Relaxed structures: Hg0.5625Zn0.4375Te/MgSe on GaSb(001)

Each layer is strained to the substrate's lattice, and an alloy is one quasirandom cell.

Bulk Hg0.5625Zn0.4375Te, strained in its (001) plane (9 Hg, 16 Te and 7 Zn atoms), relaxed in r2SCAN+rVV10:
32
Lattice="8.6394 0 0 0 8.6394 0 0 0 13.2397" pbc="T T T"
Zn 4.358 4.353 0.89
Hg 8.592 4.365 0.907
Hg 4.366 8.59 0.88
Hg 8.587 8.588 0.898
Te 2.259 4.441 2.463
Te 6.372 4.322 2.59
Te 2.158 8.526 2.617
Te 6.476 0 2.75
Hg 2.173 2.214 4.166
Zn 6.474 2.215 4.168
Zn 2.167 6.425 4.174
Zn 6.471 6.427 4.172
Te 4.32 6.367 5.688
Te 8.637 6.354 5.673
Te 4.438 2.263 5.813
Te 8.53 2.267 5.794
Zn 4.354 4.356 7.386
Zn 8.606 4.353 7.391
Hg 4.362 8.592 7.362
Hg 8.59 8.591 7.368
Te 2.166 4.33 8.835
Te 6.474 4.447 8.961
Te 2.168 0.006 9.072
Te 6.461 8.54 9.203
Hg 2.199 2.25 10.725
Hg 6.448 2.25 10.708
Hg 2.198 6.408 10.743
Zn 6.45 6.418 10.718
Te 8.526 6.463 12.303
Te 0.001 2.166 12.442
Te 4.442 6.354 12.421
Te 4.326 2.269 12.555

A superlattice of the two layers (13 Hg, 24 Mg, 24 Se, 24 Te and 11 Zn atoms), relaxed in r2SCAN:
96
Lattice="8.6394 0 0 0 8.6394 0 0 0 36.9085" pbc="T T T"
Zn 4.346 4.34 0.816
Hg 8.609 4.327 0.867
Hg 4.343 8.63 0.908
Hg 8.6 8.622 0.877
Te 2.267 4.412 2.433
Te 6.369 4.317 2.527
Te 2.142 8.555 2.618
Te 6.487 0.006 2.712
Zn 6.474 2.224 4.13
Zn 2.165 6.417 4.123
Zn 6.474 6.418 4.122
Hg 2.171 2.232 4.19
Te 4.321 6.362 5.646
Te 8.637 6.352 5.637
Te 4.453 2.249 5.8
Te 8.514 2.259 5.785
Zn 4.354 4.354 7.359
Zn 8.605 4.354 7.37
Hg 4.355 8.568 7.355
Hg 8.587 8.572 7.363
Te 2.167 4.341 8.816
Te 6.474 4.452 8.94
Te 2.165 0.006 9.073
Te 6.459 8.541 9.203
Hg 2.197 2.265 10.722
Hg 6.46 2.264 10.707
Zn 6.466 6.415 10.715
Hg 2.201 6.41 10.757
Te 8.528 6.422 12.318
Te 4.454 6.332 12.42
Te 0.004 2.185 12.452
Te 4.33 2.29 12.554
Hg 4.366 8.589 14.082
Hg 8.575 8.577 14.113
Hg 8.581 4.348 14.222
Zn 4.363 4.352 14.174
Te 2.267 4.456 15.76
Te 2.159 8.522 15.815
Te 6.361 4.322 15.909
Te 6.466 0 15.961
Hg 2.187 2.183 17.396
Zn 2.173 6.477 17.446
Zn 6.468 2.169 17.453
Zn 6.46 6.473 17.452
Te 0.002 6.457 18.948
Te 8.551 2.178 19.047
Te 4.31 6.48 18.993
Te 4.421 2.163 19.095
Mg 4.33 4.349 20.75
Mg 8.627 4.345 20.735
Mg 8.626 8.61 20.698
Mg 4.329 8.612 20.75
Se 2.154 4.327 22.146
Se 2.145 8.632 22.135
Se 6.483 4.341 22.176
Se 6.491 8.618 22.164
Mg 2.155 2.156 23.559
Mg 6.481 2.156 23.565
Mg 2.155 6.483 23.577
Mg 6.481 6.483 23.609
Se 0.001 2.16 24.976
Se 4.316 2.159 24.973
Se 0.007 6.479 24.998
Se 4.31 6.479 24.994
Mg 0.001 0.005 26.399
Mg 4.317 0.005 26.403
Mg 0.001 4.314 26.401
Mg 4.317 4.314 26.405
Se 2.156 0.002 27.808
Se 6.481 0.001 27.806
Se 2.155 4.317 27.815
Se 6.483 4.318 27.812
Mg 2.15 2.156 29.226
Mg 6.489 2.156 29.229
Mg 2.151 6.483 29.225
Mg 6.489 6.483 29.228
Se 0.002 2.147 30.65
Se 4.317 2.156 30.614
Se 4.318 6.482 30.619
Se 0.002 6.492 30.654
Mg 4.316 0.002 32.029
Mg 4.314 4.316 32.022
Mg 0.006 0.003 32.099
Mg 0.006 4.317 32.051
Se 2.172 4.316 33.448
Se 6.468 4.31 33.426
Se 2.195 0.005 33.487
Se 6.448 0.01 33.466
Mg 6.452 6.465 34.837
Mg 2.195 2.176 34.892
Mg 6.447 2.176 34.874
Mg 2.196 6.465 34.878
Se 8.633 2.146 36.203
Se 8.626 6.487 36.17
Se 4.329 2.277 36.348
Se 4.345 6.37 36.312
